Relaxed structures: Pnma CaSnO3(010) on F-43m GaAs(100)

1 cell of CaSnO3(010) on 2 of GaAs(100), with [100] along [001]; the film is strained by +2.5% and −0.6% in the plane and −0.5% along its normal. The learned potential PET-MAD placed the film on the substrate, for up to three pairs of terminations. DFT then relaxed up to 6 Å on each side of the interface, with the rest of the substrate held and the rest of the film rigid, and the same atoms of each slab alone.

The interface (16 As, 10 Ca, 16 Ga, 30 O and 10 Sn atoms), relaxed in r2SCAN+rVV10:
82
Lattice="3.9949 3.9949 0 -3.9949 3.9949 0 0 0 53.76" pbc="T T F"
Ga -3.994 3.994 6.749
As -0.006 2.286 6.844
As -0.003 5.702 6.843
Ga 1.994 1.995 8.351
Ga 1.993 5.991 8.35
As -2 3.992 9.799
As 1.999 3.991 9.797
Ga 0 0 11.206
Ga 0 3.995 11.206
As 0 1.998 12.618
As 0 5.992 12.618
Ga -1.998 1.998 14.031
Ga 1.998 1.998 14.031
As -1.998 3.995 15.443
As 1.997 3.995 15.443
Ga 0 0 16.856
Ga 0 3.995 16.856
As 0 1.998 18.268
As 0 5.992 18.268
Ga -1.998 1.998 19.681
Ga 1.998 1.998 19.681
As -1.998 3.995 21.093
As 1.997 3.995 21.093
Ga -0.001 4.023 22.49
Ga -0.001 7.952 22.517
As -0.055 2.011 23.857
As 0.015 5.964 23.968
Ga 1.909 2.09 25.25
Ga -1.94 2.056 25.411
As 2.291 3.941 26.734
As -2.137 4.124 26.737
Ga 0.078 4.434 27.613
O -0.205 3.109 29.001
O 1.055 5.456 29.047
Sn -2.285 3.459 29.372
Sn 1.876 3.443 29.461
O -1.939 5.444 29.889
O 3.768 3.791 29.993
O -1.936 2.862 31.316
Ca -0.065 5.644 31.341
Ca 0.047 1.621 31.398
O 1.239 3.72 31.374
O 3.798 3.844 32.931
O -1.803 5.428 32.901
Sn -2.196 3.433 33.298
Sn 1.811 3.439 33.318
O -0.189 3.046 33.712
O 1.421 5.443 33.731
Ca -0.429 1.284 35.263
O 2.372 3.169 35.263
O -2.446 4.005 35.263
Ca -0.337 5.19 35.264
O -0.183 3.044 36.807
O 1.418 5.439 36.805
Sn -2.186 3.436 37.224
Sn 1.809 3.436 37.225
O 3.8 3.827 37.642
O -1.797 5.427 37.645
Ca 0.048 1.592 39.185
O -1.927 2.865 39.186
O 1.243 3.701 39.186
Ca -0.041 5.677 39.186
O 3.799 3.825 40.728
O -1.795 5.426 40.728
Sn -2.186 3.436 41.148
Sn 1.808 3.435 41.147
O -0.182 3.045 41.565
O 1.419 5.439 41.569
Ca -0.427 1.278 43.087
O 2.377 3.173 43.103
O -2.447 4.006 43.103
Ca -0.35 5.196 43.087
O -0.186 2.988 44.653
O 1.359 5.436 44.654
Sn 1.831 3.426 45.068
Sn -2.196 3.459 45.068
O 3.8 3.909 45.447
O -1.717 5.427 45.45
Ca -0.083 1.785 46.805
Ca 0.158 5.538 46.804
O -2.008 2.923 47.011
O 1.294 3.615 47.01

The strained slab of Pnma CaSnO3(010) alone (10 Ca, 30 O and 10 Sn atoms), relaxed in r2SCAN+rVV10:
50
Lattice="3.9949 3.9949 0 -3.9949 3.9949 0 0 0 32" pbc="T T F"
O -0.177 2.968 7.021
O 1.331 5.452 7.02
Sn -2.118 3.377 7.411
Sn 1.742 3.511 7.411
O -1.962 5.403 7.721
O -0.227 7.663 7.723
Ca -0.095 5.672 9.249
Ca 0.042 1.54 9.25
O -1.934 2.853 9.349
O 1.218 3.697 9.349
O 3.779 3.791 10.832
O -1.84 5.413 10.827
Sn -2.207 3.421 11.293
Sn 1.786 3.421 11.293
O -0.201 3.06 11.727
O 1.427 5.429 11.728
Ca -0.443 1.279 13.241
O 2.358 3.164 13.241
O -2.46 4.001 13.241
Ca -0.351 5.185 13.241
O -0.196 3.039 14.785
O 1.405 5.434 14.783
Sn -2.2 3.431 15.202
Sn 1.795 3.431 15.202
O 3.786 3.822 15.619
O -1.811 5.422 15.622
Ca 0.035 1.587 17.163
O -1.941 2.86 17.163
O 1.229 3.696 17.163
Ca -0.054 5.672 17.163
O 3.786 3.82 18.705
O -1.808 5.421 18.705
Sn -2.2 3.431 19.125
Sn 1.795 3.43 19.125
O -0.196 3.04 19.543
O 1.405 5.434 19.547
Ca -0.441 1.273 21.065
O 2.364 3.168 21.081
O -2.461 4.001 21.081
Ca -0.364 5.191 21.065
O -0.2 2.983 22.631
O 1.346 5.431 22.631
Sn 1.818 3.421 23.045
Sn -2.21 3.454 23.046
O 3.787 3.904 23.425
O -1.73 5.422 23.428
Ca -0.097 1.78 24.783
Ca 0.144 5.533 24.782
O -2.021 2.918 24.989
O 1.28 3.61 24.988

The interface (16 As, 10 Ca, 16 Ga, 30 O and 10 Sn atoms), relaxed in r2SCAN+rVV10:
82
Lattice="3.9949 3.9949 0 -3.9949 3.9949 0 0 0 53.76" pbc="T T F"
Ga -3.994 3.994 6.578
As -0.006 2.286 6.673
As -0.003 5.702 6.673
Ga 1.994 1.995 8.181
Ga 1.993 5.991 8.18
As -2 3.992 9.628
As 1.999 3.991 9.627
Ga 0 0 11.036
Ga 0 3.995 11.036
As 0 1.998 12.448
As 0 5.992 12.448
Ga -1.998 1.998 13.86
Ga 1.998 1.998 13.86
As -1.998 3.995 15.273
As 1.997 3.995 15.273
Ga 0 0 16.685
Ga 0 3.995 16.685
As 0 1.998 18.098
As 0 5.992 18.098
Ga -1.998 1.998 19.51
Ga 1.998 1.998 19.51
As -1.998 3.995 20.923
As 1.997 3.995 20.923
Ga 0.001 0.02 22.341
Ga -0.001 3.981 22.329
As 0.02 5.986 23.711
As -0.014 2.008 23.768
Ga -1.957 5.928 25.116
Ga 1.961 5.947 25.197
As 2.238 3.917 26.628
As -2.249 4.013 26.608
Ga -0.005 3.693 27.334
O -0.331 3.15 29.137
Ca 2.313 5.196 29.34
O 0.342 6.237 29.274
Ca -1.665 5.198 29.362
O 0.498 0.924 30.713
O 2.117 3.32 30.728
Sn 0.147 6.9 31.137
Sn 0.153 2.932 31.17
O -1.827 2.502 31.551
O -0.292 4.894 31.628
O 0.735 2.637 33.118
Ca 1.918 4.751 33.123
O -0.101 7.467 33.099
Ca -2.007 4.662 33.155
O -1.833 2.51 34.65
O -0.232 4.905 34.648
Sn 0.158 2.902 35.067
Sn 0.158 6.897 35.067
O 0.547 0.898 35.487
O 2.149 3.293 35.484
O -0.408 3.168 37.029
Ca -1.691 5.143 37.029
Ca 2.393 5.053 37.028
O 0.417 6.326 37.028
O 0.549 0.897 38.57
O 2.149 3.292 38.57
Sn 0.158 2.901 38.99
Sn 0.158 6.897 38.99
O -1.833 2.511 39.408
O -0.232 4.906 39.411
O 0.721 2.636 40.951
Ca -1.988 4.656 40.952
Ca 1.915 4.745 40.951
O -0.102 7.467 40.952
O -1.833 2.51 42.495
O -0.232 4.905 42.493
Sn 0.154 2.895 42.908
Sn 0.153 6.893 42.909
O 0.539 0.892 43.359
O 2.144 3.286 43.354
O -0.411 3.166 44.854
Ca 2.391 5.022 44.944
Ca -1.718 5.137 44.947
O 0.419 6.326 44.854
O 0.409 0.886 46.474
O 2.134 3.151 46.469
Sn 0.113 2.987 46.798
Sn 0.24 6.855 46.798
O -1.811 2.434 47.18
O -0.313 4.931 47.186

The strained slab of Pnma CaSnO3(010) alone (10 Ca, 30 O and 10 Sn atoms), relaxed in r2SCAN+rVV10:
50
Lattice="3.9949 3.9949 0 -3.9949 3.9949 0 0 0 32" pbc="T T F"
O -0.35 3.082 7.014
O 0.352 6.375 7.014
Ca -1.475 5.008 7.226
Ca 2.278 5.25 7.226
O 0.641 0.899 8.572
O 2.165 3.371 8.573
Sn 0.196 2.895 8.95
Sn 0.165 6.921 8.95
O -1.82 2.462 9.371
O -0.268 4.905 9.371
O 0.74 2.643 10.918
Ca -1.985 4.66 10.932
Ca 1.929 4.739 10.932
O -0.086 7.466 10.918
O -1.82 2.51 12.455
O -0.219 4.905 12.453
Sn 0.171 2.901 12.873
Sn 0.171 6.896 12.873
O 0.56 0.898 13.293
O 2.162 3.292 13.29
O -0.395 3.167 14.834
Ca -1.678 5.143 14.834
Ca 2.406 5.053 14.834
O 0.43 6.326 14.834
O 0.563 0.896 16.376
O 2.162 3.291 16.376
Sn 0.171 2.901 16.795
Sn 0.171 6.897 16.796
O -1.82 2.511 17.213
O -0.219 4.905 17.217
O 0.735 2.635 18.757
Ca -1.975 4.655 18.758
Ca 1.928 4.744 18.757
O -0.089 7.466 18.757
O -1.82 2.51 20.301
O -0.219 4.905 20.299
Sn 0.167 2.894 20.714
Sn 0.166 6.892 20.714
O 0.553 0.892 21.165
O 2.157 3.285 21.159
O -0.398 3.166 22.66
Ca 2.404 5.021 22.75
O 0.432 6.325 22.66
Ca -1.705 5.136 22.753
O 0.422 0.886 24.28
O 2.147 3.151 24.275
Sn 0.126 2.986 24.604
Sn 0.253 6.854 24.603
O -1.797 2.434 24.986
O -0.3 4.931 24.992

The interface (16 As, 10 Ca, 16 Ga, 30 O and 10 Sn atoms), relaxed in r2SCAN+rVV10:
82
Lattice="3.9949 3.9949 0 -3.9949 3.9949 0 0 0 56" pbc="T T F"
As 0.002 5.972 7.194
Ga -1.498 5.989 8.979
Ga 1.494 5.989 8.986
As -1.999 3.994 10.305
As 1.998 3.991 10.307
Ga 0 0.022 11.739
Ga -0.001 3.974 11.738
As 0 1.998 13.153
As 0 5.992 13.153
Ga -1.998 1.998 14.566
Ga 1.998 1.998 14.566
As -1.998 3.995 15.978
As 1.997 3.995 15.978
Ga 0 0 17.391
Ga 0 3.995 17.391
As 0 1.998 18.803
As 0 5.992 18.803
Ga -1.998 1.998 20.216
Ga 1.998 1.998 20.216
As -1.998 3.995 21.628
As 1.997 3.995 21.628
Ga 0 0 23.04
Ga 0 3.995 23.04
As -0.045 1.992 24.41
As 0.019 6.001 24.493
Ga 1.924 2.018 25.788
Ga -1.945 2.004 25.937
As 1.984 3.923 27.299
As -1.998 4.092 27.27
Ga 0.063 7.404 28.66
Ga -0.016 4.114 28.772
As -0.303 1.727 29.33
O 0.317 4.42 30.617
O -1.243 1.794 30.925
Sn 0.826 6.468 31.154
Sn 1.102 2.387 31.287
O -2.763 4.366 31.845
O -1.066 6.723 31.886
O 0.362 2.71 33.14
O 1.161 5.8 33.119
Ca -0.921 4.615 33.221
Ca 3.162 4.611 33.213
O -2.668 4.417 34.743
O -1.08 6.834 34.751
Sn 0.935 2.423 35.121
Sn 0.918 6.412 35.092
O -1.066 2.025 35.488
O 0.526 4.421 35.519
O 1.49 2.148 37.064
Ca -1.219 4.169 37.064
Ca 2.684 4.258 37.064
O 0.667 6.98 37.064
O -1.065 2.023 38.608
O 0.536 4.418 38.606
Sn 0.927 2.415 39.026
Sn 0.927 6.41 39.025
O -2.679 4.406 39.446
O -1.077 6.801 39.443
O 0.361 2.68 40.987
Ca 3.162 4.566 40.986
Ca -0.922 4.656 40.987
O 1.186 5.839 40.987
O -2.677 4.405 42.528
O -1.078 6.799 42.529
Sn 0.926 2.414 42.948
Sn 0.927 6.41 42.948
O -1.064 2.024 43.366
O 0.537 4.419 43.37
O 1.495 2.153 44.904
Ca -1.232 4.176 44.888
Ca 2.686 4.252 44.888
O 0.666 6.98 44.904
O -1.068 1.967 46.454
O 0.477 4.415 46.454
Sn 0.95 2.405 46.868
Sn 0.917 6.433 46.869
O -1.077 6.883 47.248
O -2.599 4.406 47.251
Ca -0.724 4.517 48.605
Ca 3.03 4.759 48.606
O 0.412 2.595 48.811
O 1.105 5.897 48.812
